Relaxed surfaces of Y2Fe3Al (R-3m)

Miller indices refer to the conventional cell with roughly a = 5.3 Å, c = 13.1 Å. A slab's termination, or an adsorbate's site, needn't be the most stable one. Unless it was free, the lattice is the bulk crystal's, which may come from another functional.

A (11-23) slab with F added as an adsorbate (8 Al, 1 F, 24 Fe and 16 Y atoms, net moment 0.5 μB), relaxed in r2SCAN with the first 25 atoms held:
49
Lattice="9.1807 0 0 -3.0602 10.132 0 0 0 24.3346" pbc="T T F"
Fe 6.138 5.919 6.704
Y 1.491 7.169 7.05
Y 3.001 2.333 7.15
Al -1.516 7.87 7.545
Al 0.069 2.841 7.626
Y 4.622 8.352 7.642
Fe 5.195 0.044 7.699
Y 6.192 3.217 7.692
Fe -0.796 5.285 7.741
Fe 3.921 5.255 7.69
Fe 0.888 0.266 7.804
Fe 1.611 4.613 8.654
Fe -0.007 9.629 8.663
Y 7.662 0.919 9.526
Y 6.116 5.997 9.538
Al 4.584 1.415 9.745
Fe 3.834 3.885 9.728
Al 3.062 6.498 9.737
Fe 2.307 8.951 9.716
Fe -0.818 3.915 9.813
Fe -2.351 8.99 9.785
Y 0.026 6.916 10.049
Y 1.555 1.889 10.1
Fe 6.119 3.208 10.929
Fe 4.591 8.311 10.907
Y -0.028 9.634 11.742
Y 1.505 4.602 11.781
Fe 3.879 2.536 12.043
Fe 2.338 7.602 12.023
Fe 8.404 2.551 12.143
Al 7.652 5.015 12.088
Fe -2.303 7.637 12.131
Al -3.053 10.112 12.086
Y 6.116 0.458 12.3
Y 4.588 5.55 12.299
Fe 1.534 1.877 13.178
Fe -0.061 6.905 13.175
Fe 3.708 1.132 14.032
Fe 2.32 6.237 14.097
Fe 6.797 6.229 14.135
Fe 8.555 1.332 14.181
Y 6.079 3.177 14.165
Al 1.493 8.687 14.205
Al 3.04 3.651 14.282
Y 4.557 8.325 14.253
Y -1.458 9.167 14.727
Y 0.037 4.343 14.776
Fe 4.575 5.594 15.116
F 5.752 9.716 15.597

A (11-23) slab with F added as an adsorbate (8 Al, 1 F, 24 Fe and 16 Y atoms, net moment 0.2 μB), relaxed in r2SCAN with the first 25 atoms held:
49
Lattice="9.1807 0 0 -3.0602 10.132 0 0 0 24.3346" pbc="T T F"
Fe 6.138 5.919 6.704
Y 1.491 7.169 7.05
Y 3.001 2.333 7.15
Al -1.516 7.87 7.545
Al 0.069 2.841 7.626
Y 4.622 8.352 7.642
Fe 5.195 0.044 7.699
Y 6.192 3.217 7.692
Fe -0.796 5.285 7.741
Fe 3.921 5.255 7.69
Fe 0.888 0.266 7.804
Fe 1.611 4.613 8.654
Fe -0.007 9.629 8.663
Y 7.662 0.919 9.526
Y 6.116 5.997 9.538
Al 4.584 1.415 9.745
Fe 3.834 3.885 9.728
Al 3.062 6.498 9.737
Fe 2.307 8.951 9.716
Fe -0.818 3.915 9.813
Fe -2.351 8.99 9.785
Y 0.026 6.916 10.049
Y 1.555 1.889 10.1
Fe 6.119 3.208 10.929
Fe 4.591 8.311 10.907
Y -0.019 9.632 11.733
Y 1.507 4.603 11.783
Fe 3.87 2.526 12.043
Fe 2.35 7.611 12.015
Fe 8.405 2.543 12.106
Al 7.654 4.999 12.112
Fe -2.301 7.641 12.107
Al 6.126 10.106 12.095
Y 6.106 0.487 12.317
Y 4.598 5.518 12.291
Fe 1.532 1.888 13.177
Fe -0.079 6.906 13.178
Fe 3.708 1.131 14.031
Fe 2.344 6.253 14.085
Fe 6.792 6.275 14.113
Y 4.531 8.311 14.112
Fe 8.583 1.282 14.15
Al 1.463 8.679 14.206
Y 6.083 3.19 14.274
Al 3.045 3.652 14.292
Y -1.479 9.165 14.688
Y 0.068 4.351 14.821
Fe 4.563 5.618 15.112
F 7.842 2.828 15.642

A (11-23) slab with F added as an adsorbate (8 Al, 1 F, 24 Fe and 16 Y atoms, net moment 0.2 μB), relaxed in r2SCAN with the first 25 atoms held:
49
Lattice="9.1807 0 0 -3.0602 10.132 0 0 0 24.3346" pbc="T T F"
Fe 6.138 5.919 6.704
Y 1.491 7.169 7.05
Y 3.001 2.333 7.15
Al -1.516 7.87 7.545
Al 0.069 2.841 7.626
Y 4.622 8.352 7.642
Fe 5.195 0.044 7.699
Y 6.192 3.217 7.692
Fe -0.796 5.285 7.741
Fe 3.921 5.255 7.69
Fe 0.888 0.266 7.804
Fe 1.611 4.613 8.654
Fe -0.007 9.629 8.663
Y 7.662 0.919 9.526
Y 6.116 5.997 9.538
Al 4.584 1.415 9.745
Fe 3.834 3.885 9.728
Al 3.062 6.498 9.737
Fe 2.307 8.951 9.716
Fe -0.818 3.915 9.813
Fe -2.351 8.99 9.785
Y 0.026 6.916 10.049
Y 1.555 1.889 10.1
Fe 6.119 3.208 10.929
Fe 4.591 8.311 10.907
Y -0.015 9.634 11.729
Y 1.512 4.611 11.78
Fe 3.885 2.543 12.035
Fe 2.337 7.611 12.025
Al 7.654 5.008 12.128
Fe -2.297 7.623 12.099
Al -3.04 10.081 12.052
Fe -0.772 2.558 12.181
Y 6.115 0.5 12.318
Y 4.604 5.53 12.305
Fe 1.526 1.89 13.185
Fe -0.076 6.915 13.189
Fe 3.713 1.136 14.017
Fe 8.587 1.213 14.105
Fe 2.336 6.266 14.101
Fe 6.778 6.364 14.131
Y 4.522 8.34 14.114
Al 1.451 8.695 14.203
Y 6.095 3.192 14.33
Al 3.077 3.648 14.269
Y -1.486 9.256 14.699
Y 0.097 4.265 14.797
Fe 4.473 5.674 15.1
F 7.569 3.553 15.939

A (11-23) slab (8 Al, 24 Fe and 16 Y atoms), relaxed in r2SCAN with the first 25 atoms held:
48
Lattice="9.1807 0 0 -3.0602 10.132 0 0 0 24.3346" pbc="T T F"
Fe 6.138 5.919 6.704
Y 1.491 7.169 7.05
Y 3.001 2.333 7.15
Al -1.516 7.87 7.545
Al 0.069 2.841 7.626
Y 4.622 8.352 7.642
Fe 5.195 0.044 7.699
Y 6.192 3.217 7.692
Fe -0.796 5.285 7.741
Fe 3.921 5.255 7.69
Fe 0.888 0.266 7.804
Fe 1.611 4.613 8.654
Fe -0.007 9.629 8.663
Y 7.662 0.919 9.526
Y 6.116 5.997 9.538
Al 4.584 1.415 9.745
Fe 3.834 3.885 9.728
Al 3.062 6.498 9.737
Fe 2.307 8.951 9.716
Fe -0.818 3.915 9.813
Fe -2.351 8.99 9.785
Y 0.026 6.916 10.049
Y 1.555 1.889 10.1
Fe 6.119 3.208 10.929
Fe 4.591 8.311 10.907
Y -0.025 9.632 11.734
Y 1.503 4.605 11.788
Fe 2.353 7.606 12.019
Fe 3.882 2.528 12.052
Fe 8.402 2.569 12.122
Al 7.648 5.02 12.099
Fe -2.305 7.633 12.108
Al 6.127 10.104 12.091
Y 6.108 0.469 12.308
Y 4.595 5.521 12.298
Fe 1.535 1.892 13.171
Fe -0.092 6.91 13.188
Fe 3.7 1.12 14.032
Fe 8.576 1.34 14.139
Fe 2.327 6.236 14.096
Fe 6.79 6.26 14.148
Y 4.52 8.302 14.144
Y 6.087 3.165 14.196
Al 1.46 8.675 14.205
Al 3.045 3.648 14.29
Y -1.473 9.187 14.688
Y 0.04 4.347 14.786
Fe 4.57 5.601 15.132
